Relaxed point defects in K3PO4 (Pnma)

Each is one defect in a periodic cell, named by the atoms that it adds and removes. Nearby atoms may have rearranged, and its site needn't be the most stable one. Unless it was free, the lattice is the bulk crystal's, which may come from another functional.

One interstitial O atom (K12O17P4), relaxed in r2SCAN with the lattice free:
33
Lattice="-0.0324 0.0155 -5.9724 0.0513 -8.0384 0.0212 -11.3908 0.0708 -0.0612" pbc="T T T"
O -5.861 -5.735 -5.98
O -2.947 -5.945 -5.393
O -10.16 -7.247 -5.324
O -10.206 -4.699 -5.318
K -10.621 -1.916 -5.349
K -7.247 -7.877 -4.963
K -7.569 -3.913 -5.002
O -5.294 -5.253 -4.698
P -10.084 -5.978 -4.447
O -4.438 -7.633 -4.262
P -3.994 -6.186 -4.318
K -1.524 -0.02 -4.245
K -1.46 -4.09 -4.126
K -4.922 -2.101 -3.896
O -8.745 -5.952 -3.664
O -11.236 -5.996 -3.403
O -3.614 -5.615 -2.96
O -0.144 -2.016 -2.76
O -2.66 -2.041 -2.569
O -6.989 -3.15 -2.421
K -6.567 -5.897 -2.336
O -6.916 -0.61 -2.289
K -9.768 -3.891 -1.981
K -9.778 0.034 -1.979
P -1.34 -1.987 -1.753
P -7.034 -1.921 -1.474
K -4.06 -7.968 -1.2
K -0.87 -6.001 -0.961
K -4.003 -3.935 -0.994
O -1.28 -0.678 -0.932
O -1.241 -3.217 -0.816
O -8.381 -1.926 -0.694
O -5.876 -2.001 -0.441
